Relaxed point defects in Nb4O5 (P42/nmc)

Each is one defect in a periodic cell, named by the atoms that it adds and removes. Nearby atoms may have rearranged, and its site needn't be the most stable one. Unless it was free, the lattice is the bulk crystal's, which may come from another functional.

One O vacancy (Nb48O59), relaxed in r2SCAN:
107
Lattice="6.6547 -6.6547 4.8182 0.0049 13.3143 0 -6.6499 19.9691 9.6363" pbc="T T T"
O -0.235 3.092 1.206
O 1.657 4.986 1.205
O -0.246 6.884 1.216
O -0.245 9.758 1.216
O 1.663 11.657 1.205
O -0.232 13.552 1.206
Nb -0.298 4.986 2.202
Nb -0.297 11.655 2.201
Nb 3.008 1.668 2.642
Nb 0.307 8.321 2.628
Nb 3.032 8.324 2.634
Nb 0.344 14.979 2.625
O 3.118 -0.211 3.616
O 0.26 3.568 3.62
O 3.111 3.55 3.615
O 0.247 6.412 3.62
O 3.093 6.407 3.614
O -1.66 8.321 3.619
O 4.992 8.323 3.635
O 0.247 10.228 3.618
O 3.091 10.243 3.615
O 0.268 13.073 3.619
O -1.642 14.98 3.601
Nb 4.993 -2.993 4.602
Nb 4.997 -0.32 4.587
Nb 4.993 3.653 4.586
Nb 4.997 6.324 4.602
Nb -1.659 10.294 4.601
Nb -1.653 13.015 4.601
Nb -1.653 16.941 4.601
Nb -1.656 19.663 4.601
Nb 1.676 3.02 5.049
Nb 1.671 6.961 5.038
Nb 1.67 9.683 5.039
Nb 1.683 13.625 5.048
O 3.581 0.229 6.035
O 3.582 3.103 6.035
O 1.671 4.998 6.032
O -0.24 6.901 6.023
O 3.574 6.896 6.023
O -0.238 9.744 6.023
O 3.577 9.749 6.023
O 1.673 11.648 6.035
O -3.084 13.556 6.023
O -0.233 13.558 6.024
O -3.083 16.398 6.023
O -0.231 16.401 6.024
O -3.08 20.212 6.023
O -3.078 23.056 6.023
Nb 3.639 5 7.019
Nb -0.301 11.65 7.009
Nb 3.642 11.648 7.017
Nb -3.022 11.652 7.007
Nb -3.02 18.306 7.007
Nb -0.299 18.306 7.009
Nb 0.31 8.322 7.445
Nb 3.031 8.323 7.443
Nb -3.661 14.978 7.445
Nb 0.311 14.979 7.449
Nb 3.034 14.981 7.447
Nb -3.632 21.634 7.445
O 3.087 3.576 8.438
O 3.092 6.418 8.433
O 0.246 10.228 8.43
O 3.09 10.231 8.432
O 0.244 13.072 8.433
O 3.092 13.071 8.436
O -1.673 14.978 8.424
O -3.583 16.886 8.432
O 0.242 16.883 8.434
O -3.566 19.73 8.427
O 0.252 19.728 8.428
O -1.658 21.636 8.427
O -3.569 23.541 8.425
O -3.575 26.388 8.432
Nb -1.667 13.011 9.415
Nb -1.667 16.946 9.415
Nb -1.66 19.67 9.419
Nb -1.66 23.601 9.418
Nb 1.671 6.963 9.847
Nb 1.67 9.68 9.848
Nb -4.992 20.274 9.845
Nb -4.994 22.995 9.843
Nb 1.668 13.62 9.856
Nb 1.667 16.338 9.857
Nb -4.992 26.937 9.864
Nb -4.994 29.648 9.863
O 1.67 11.647 10.829
O -0.243 13.555 10.84
O -3.086 16.401 10.842
O -0.242 16.402 10.839
O 1.673 18.311 10.833
O -3.096 20.22 10.83
O -0.223 20.22 10.831
O -3.096 23.05 10.829
O -0.222 23.051 10.831
O -3.082 26.869 10.842
Nb -0.308 11.639 11.817
Nb -3.016 18.317 11.821
Nb -0.307 18.314 11.816
Nb -3.012 24.956 11.819
Nb 0.298 14.978 12.266
Nb 0.327 21.633 12.277
O 0.244 13.057 13.245
O 0.241 16.896 13.243
O 0.227 19.751 13.249
O 0.22 23.514 13.249
